Relaxed structures: Ti3GaC2

In Ti3GaC2, every Ga atom was replaced by Zn or In. Each began in the structure of Ti3GaC2, and the atoms and the lattice relaxed within its symmetry.

Ti3GaC2 (P63/mmc), relaxed in WC (Quantum ESPRESSO):
{"group": "P6_3/mmc", "cell": {"a": 3.061, "c": 18.136}, "sites": [["C", "4f", "1/3", "2/3", 0.5707], ["Ga", "2b", 0, 0, 0.25], ["Ti", "2a", 0, 0, 0], ["Ti", "4f", "1/3", "2/3", 0.1295]]}

Ti3GaC2 (P63/mmc), relaxed in MS-B86bl (VASP):
{"group": "P6_3/mmc", "cell": {"a": 3.086, "c": 18.274}, "sites": [["C", "4f", "1/3", "2/3", 0.5707], ["Ga", "2b", 0, 0, 0.25], ["Ti", "2a", 0, 0, 0], ["Ti", "4f", "1/3", "2/3", 0.1299]]}

Ti3GaC2 (P63/mmc), relaxed in LAK (VASP):
{"group": "P6_3/mmc", "cell": {"a": 3.104, "c": 18.431}, "sites": [["C", "4f", "1/3", "2/3", 0.5705], ["Ga", "2b", 0, 0, 0.25], ["Ti", "2a", 0, 0, 0], ["Ti", "4f", "1/3", "2/3", 0.1294]]}

Ti3GaC2 (P63/mmc), relaxed in HSE06 (our DFT code):
{"group": "P6_3/mmc", "cell": {"a": 3.062, "c": 18.244}, "sites": [["C", "4f", "1/3", "2/3", 0.5706], ["Ga", "2b", 0, 0, 0.25], ["Ti", "2a", 0, 0, 0], ["Ti", "4f", "1/3", "2/3", 0.1286]]}

Ti3ZnC2 (P63/mmc), relaxed in WC (Quantum ESPRESSO):
{"group": "P6_3/mmc", "cell": {"a": 3.048, "c": 18.352}, "sites": [["C", "4f", "1/3", "2/3", 0.5702], ["Ti", "2a", 0, 0, 0], ["Ti", "4f", "1/3", "2/3", 0.1286], ["Zn", "2b", 0, 0, 0.25]]}

Ti3ZnC2 (P63/mmc), relaxed in MS-B86bl (VASP):
{"group": "P6_3/mmc", "cell": {"a": 3.075, "c": 18.533}, "sites": [["C", "4f", "1/3", "2/3", 0.5701], ["Ti", "2a", 0, 0, 0], ["Ti", "4f", "1/3", "2/3", 0.129], ["Zn", "2b", 0, 0, 0.25]]}

Ti3ZnC2 (P63/mmc), relaxed in LAK (VASP):
{"group": "P6_3/mmc", "cell": {"a": 3.09, "c": 18.781}, "sites": [["C", "4f", "1/3", "2/3", 0.5695], ["Ti", "2a", 0, 0, 0], ["Ti", "4f", "1/3", "2/3", 0.1278], ["Zn", "2b", 0, 0, 0.25]]}

Ti3InC2 (P63/mmc), relaxed in r2SCAN (our DFT code):
{"group": "P6_3/mmc", "cell": {"a": 3.118, "c": 19.067}, "sites": [["C", "4f", "1/3", "2/3", 0.5678], ["In", "2b", 0, 0, 0.25], ["Ti", "2a", 0, 0, 0], ["Ti", "4f", "1/3", "2/3", 0.1222]]}

Ti3InC2 (P63/mmc), relaxed in PBEsol (our DFT code):
{"group": "P6_3/mmc", "cell": {"a": 3.096, "c": 18.903}, "sites": [["C", "4f", "1/3", "2/3", 0.5675], ["In", "2b", 0, 0, 0.25], ["Ti", "2a", 0, 0, 0], ["Ti", "4f", "1/3", "2/3", 0.1223]]}

Ti3InC2 (P63/mmc), relaxed in HSE06 (our DFT code):
{"group": "P6_3/mmc", "cell": {"a": 3.101, "c": 19.021}, "sites": [["C", "4f", "1/3", "2/3", 0.5676], ["In", "2b", 0, 0, 0.25], ["Ti", "2a", 0, 0, 0], ["Ti", "4f", "1/3", "2/3", 0.1217]]}
